Relaxed structures: P21/m V2O5(001) on Fd-3m Ge(111)

2 cells of V2O5(001) on 3 of Ge(111), with [1-10] along [1-21]; the film is strained by −2.4% and −4.0% in the plane and +5.1% along its normal. The learned potential PET-MAD placed the film on the substrate, for up to three pairs of terminations. DFT then relaxed up to 6 Å on each side of the interface, with the rest of the substrate held and the rest of the film rigid, and the same atoms of each slab alone.

The interface (42 Ge, 3 H, 60 O and 24 V atoms), relaxed in r2SCAN+rVV10:
129
Lattice="0 6.9296 0 -6.0012 -3.4648 0 0 0 60.48" pbc="T T F"
H -5.991 1.156 7.484
H -1.99 1.156 7.484
H -3.99 4.621 7.484
Ge -5.992 1.157 9.025
Ge -1.992 1.157 9.025
Ge -3.992 4.622 9.025
Ge -5.993 -1.153 9.805
Ge -3.993 2.312 9.805
Ge -1.992 5.776 9.805
Ge -5.994 -1.154 12.25
Ge -3.993 2.311 12.25
Ge -1.993 5.775 12.25
Ge -3.994 0.001 13.072
Ge -5.994 3.465 13.072
Ge -1.993 3.465 13.072
Ge -4.001 0 15.521
Ge 0 0 15.521
Ge -2 3.465 15.521
Ge -4.001 -2.31 16.337
Ge -2 1.155 16.337
Ge 0 4.62 16.337
Ge -4.001 -2.31 18.787
Ge -2 1.155 18.787
Ge 0 4.62 18.787
Ge -2 -1.155 19.604
Ge -4.001 2.31 19.604
Ge 0 2.31 19.604
Ge -2 -1.155 22.054
Ge -4.001 2.31 22.054
Ge 0 2.31 22.054
Ge -4.001 0 22.871
Ge 0 0 22.871
Ge -2 3.465 22.871
Ge -3.959 0.014 25.309
Ge -0.014 -0.004 25.334
Ge -1.99 3.422 25.326
Ge -3.992 -2.299 26.077
Ge -5.989 1.132 26.103
Ge -1.995 1.143 26.295
Ge -4.094 -2.237 28.495
Ge -5.97 0.926 28.533
Ge -1.864 1.195 28.847
Ge -4.077 2.352 29.178
Ge -1.956 5.647 29.246
Ge -5.868 -1.165 29.897
O -4.609 2.877 30.904
O -1.843 5.066 31.019
O -0.694 3 32.45
O -3.626 1.175 32.501
V -4.531 2.736 32.576
V -1.582 4.558 32.61
O -3.09 3.674 33.128
O -0.062 5.413 33.14
O -5.478 -2.569 33.272
O -2.442 -0.878 33.494
V -3.209 0.442 34.039
V -0.215 2.182 33.953
O -4.9 -0.12 34.422
O -1.879 1.626 34.43
O -4.264 2.268 34.775
O -1.273 4.011 34.754
V -5.9 1.625 35.346
V -2.892 3.359 35.352
O -3.663 4.698 35.878
O -0.671 6.426 35.877
O -3.059 0.186 36.121
O -0.043 1.891 36.099
V -4.523 -0.745 36.762
O -5.485 0.873 36.787
V -1.511 0.994 36.761
O -2.455 2.624 36.793
O -4.344 -1.006 38.29
O -1.344 0.727 38.29
O -4.778 3.047 38.293
O -1.777 4.779 38.293
O -3.672 1.23 39.793
V -4.608 2.807 39.841
O -0.671 2.962 39.793
V -1.607 4.539 39.841
O -3.098 3.699 40.489
O -0.097 5.432 40.489
O -5.458 -2.533 40.646
O -2.458 -0.801 40.646
V -3.243 0.46 41.265
V -0.242 2.193 41.265
O -4.87 -0.18 41.792
O -1.869 1.552 41.792
O -4.261 2.246 42.142
O -1.261 3.978 42.142
V -5.89 1.609 42.67
V -2.89 3.342 42.67
O -3.676 4.6 43.291
O -0.675 6.332 43.291
O -3.034 0.1 43.446
O -0.034 1.832 43.446
V -4.53 -0.738 44.095
O -5.463 0.841 44.142
V -1.529 0.995 44.095
O -2.462 2.574 44.142
O -4.362 -0.975 45.643
O -1.362 0.757 45.643
O -4.795 3.078 45.647
O -1.795 4.81 45.647
O -3.689 1.261 47.147
O -0.689 2.993 47.147
V -4.645 2.845 47.183
V -1.644 4.577 47.183
O -3.125 3.717 47.796
O -0.124 5.449 47.796
O -5.5 -2.546 48.083
O -2.499 -0.814 48.083
V -3.264 0.514 48.609
V -0.264 2.246 48.609
O -4.908 -0.107 49.142
O -1.907 1.626 49.142
O -4.275 2.255 49.535
O -1.274 3.987 49.535
V -5.909 1.616 50.08
V -2.909 3.349 50.08
O -3.678 4.69 50.57
O -0.678 6.422 50.57
O -3.062 0.163 50.846
O -0.061 1.895 50.846
V -4.541 -0.722 51.473
V -1.54 1.01 51.473
O -5.495 0.9 51.558
O -2.494 2.633 51.558
O -4.324 -1.083 52.97
O -1.324 0.65 52.97

The strained slab of P21/m V2O5(001) alone (60 O and 24 V atoms), relaxed in r2SCAN+rVV10:
84
Lattice="0 6.9296 0 -6.0012 -3.4648 0 0 0 35.84" pbc="T T F"
O -4.825 3.2 6.974
O -1.824 4.933 6.974
O -3.667 1.211 8.386
O -0.666 2.943 8.386
V -4.606 2.826 8.47
V -1.606 4.558 8.47
O -3.098 3.683 9.102
O -0.097 5.416 9.102
O -5.477 -2.585 9.368
O -2.476 -0.853 9.368
V -3.246 0.486 9.87
V -0.245 2.218 9.869
O -4.891 -0.13 10.391
O -1.89 1.603 10.391
O -4.257 2.228 10.771
O -1.256 3.96 10.771
V -5.91 1.623 11.292
V -2.909 3.355 11.292
O -3.674 4.684 11.825
O -0.673 6.417 11.825
O -3.044 0.153 12.084
O -0.044 1.886 12.084
V -4.523 -0.711 12.714
V -1.522 1.021 12.714
O -5.479 0.877 12.759
O -2.479 2.61 12.759
O -4.332 -0.994 14.239
O -1.331 0.739 14.239
O -4.765 3.059 14.243
O -1.764 4.791 14.243
O -3.659 1.242 15.743
O -0.658 2.974 15.743
V -4.595 2.818 15.79
V -1.595 4.551 15.79
O -3.085 3.711 16.439
O -0.085 5.444 16.439
O -5.446 -2.521 16.595
O -2.445 -0.789 16.595
V -3.23 0.472 17.215
V -0.23 2.204 17.215
O -4.857 -0.168 17.741
O -1.857 1.564 17.741
O -4.249 2.258 18.091
O -1.248 3.99 18.091
V -5.878 1.621 18.619
V -2.877 3.354 18.619
O -3.663 4.612 19.241
O -0.663 6.344 19.241
O -3.022 0.112 19.396
O -0.021 1.844 19.396
V -4.517 -0.726 20.044
V -1.516 1.007 20.044
O -5.45 0.853 20.091
O -2.45 2.586 20.091
O -4.35 -0.963 21.593
O -1.349 0.769 21.593
O -4.783 3.09 21.596
O -1.782 4.822 21.596
O -3.677 1.273 23.096
V -4.632 2.856 23.133
O -0.676 3.005 23.096
V -1.631 4.589 23.133
O -3.112 3.729 23.745
O -0.111 5.461 23.745
O -5.487 -2.534 24.033
O -2.487 -0.802 24.033
V -3.252 0.526 24.558
V -0.251 2.258 24.558
O -4.895 -0.095 25.091
O -1.895 1.638 25.091
O -4.262 2.267 25.484
O -1.262 3.999 25.484
V -5.897 1.628 26.03
V -2.896 3.361 26.03
O -3.666 4.702 26.52
O -0.665 6.434 26.52
O -3.049 0.175 26.796
O -0.048 1.907 26.796
V -4.528 -0.711 27.422
V -1.528 1.022 27.422
O -5.482 0.912 27.507
O -2.482 2.645 27.507
O -4.312 -1.071 28.919
O -1.311 0.662 28.919
